Relaxed point defects in Pd2Ag2O7 (Fd-3m)

Each is one defect in a periodic cell, named by the atoms that it adds and removes. Nearby atoms may have rearranged, and its site needn't be the most stable one. Unless it was free, the lattice is the bulk crystal's, which may come from another functional.

One O vacancy (Ag16O55Pd16), relaxed in PBEsol:
87
Lattice="0 9.9271 0 -9.9271 0 0 0 0 9.9271" pbc="T T T"
Pd -9.92 0.007 0.007
Pd -7.437 2.49 0.017
Pd -4.972 4.955 0.017
Pd -2.489 7.438 0.007
O -6.204 3.723 0.947
O -1.241 8.686 0.859
O -3.596 1.114 1.114
O -8.813 6.331 1.114
O -6.548 1.257 1.257
O -0.84 1.251 1.251
O -8.67 3.379 1.257
O -3.739 4.066 1.257
O -5.861 6.188 1.257
O -1.642 6.195 1.251
O -3.732 8.285 1.251
O -8.676 9.087 1.251
O -1.241 3.723 1.63
O -6.204 8.686 1.63
Pd -7.437 0.017 2.49
Pd -9.91 2.49 2.49
Ag -4.974 2.492 2.492
Ag -7.435 4.953 2.492
Pd -2.499 4.955 2.49
Pd -4.972 7.428 2.49
Ag -0.02 7.465 2.455
Ag -2.462 9.907 2.455
O -8.67 1.257 3.379
O -3.739 6.188 3.379
O -6.204 0.947 3.723
O -1.241 1.63 3.723
O -8.98 3.723 3.723
O -3.429 3.723 3.723
O -1.241 5.815 3.723
O -6.204 6.498 3.723
O -8.297 8.686 3.723
O -4.112 8.686 3.723
O -1.241 8.686 3.723
O -3.739 1.257 4.066
O -8.67 6.188 4.066
Pd -4.972 0.017 4.955
Ag -7.435 2.492 4.953
Pd -2.499 2.49 4.955
Pd -9.91 4.955 4.955
Ag -4.974 4.953 4.953
Pd -7.437 7.428 4.955
Ag -2.462 7.465 4.99
Ag -0.02 9.907 4.99
O -1.241 3.723 5.815
O -6.204 8.686 5.815
O -5.861 1.257 6.188
O -1.642 1.251 6.195
O -3.739 3.379 6.188
O -8.67 4.066 6.188
O -6.548 6.188 6.188
O -0.84 6.195 6.195
O -8.676 8.285 6.195
O -3.732 9.087 6.195
O -8.813 1.114 6.331
O -3.596 6.331 6.331
O -6.204 3.723 6.498
O -1.241 8.686 6.587
Pd -2.489 0.007 7.438
Pd -4.972 2.49 7.428
Pd -7.437 4.955 7.428
Pd -9.92 7.438 7.438
Ag -0.02 2.455 7.465
Ag -2.462 4.99 7.465
Ag -4.937 7.465 7.465
Ag -7.472 9.907 7.465
O -3.732 1.251 8.285
O -8.676 6.195 8.285
O -1.241 0.859 8.686
O -6.204 1.63 8.686
O -8.297 3.723 8.686
O -4.112 3.723 8.686
O -1.241 3.723 8.686
O -6.204 5.815 8.686
O -1.241 6.587 8.686
O -9.068 8.686 8.686
O -6.204 8.686 8.686
O -3.341 8.686 8.686
O -8.676 1.251 9.087
O -3.732 6.195 9.087
Ag -2.462 2.455 9.907
Ag -0.02 4.99 9.907
Ag -7.472 7.465 9.907
Ag -4.937 9.907 9.907
